Relaxed structures: Fm-3m Pd(111) on I4/mmm In(110)

5 cells of Pd(111) on 3 of In(110), with [1-21] along [001]; the film is strained by +1.8% and −1.1% in the plane and −0.1% along its normal. The learned potential PET-MAD placed the film on the substrate, for up to three pairs of terminations. DFT then relaxed up to 6 Å on each side of the interface, with the rest of the substrate held and the rest of the film rigid, and the same atoms of each slab alone.

The strained slab of Fm-3m Pd(111) alone (Pd30), relaxed in r2SCAN+rVV10:
30
Lattice="-3.3536 3.3224 0 -3.2605 -6.6448 0 0 0 25.6" pbc="T T F"
Pd -4.005 -5.777 7.227
Pd -2.028 -3.786 7.227
Pd -4.693 -3.121 7.227
Pd -2.716 -1.128 7.227
Pd -3.407 1.53 7.228
Pd -5.163 -4.635 9.475
Pd -3.187 -2.643 9.473
Pd -5.853 -1.978 9.475
Pd -1.213 -0.648 9.473
Pd -3.876 0.015 9.473
Pd -3.654 -4.156 11.689
Pd -6.318 -3.492 11.69
Pd -1.678 -2.164 11.689
Pd -4.342 -1.5 11.688
Pd -2.369 0.493 11.689
Pd -4.111 -5.679 13.907
Pd -2.136 -3.686 13.907
Pd -4.8 -3.022 13.907
Pd -2.825 -1.028 13.907
Pd -3.515 1.63 13.907
Pd -2.573 -5.23 16.127
Pd -5.237 -4.565 16.127
Pd -3.262 -2.572 16.127
Pd -1.287 -0.578 16.127
Pd -3.951 0.086 16.127
Pd -3.698 -4.112 18.374
Pd -6.362 -3.447 18.374
Pd -1.723 -2.118 18.374
Pd -4.387 -1.454 18.374
Pd -2.412 0.54 18.374
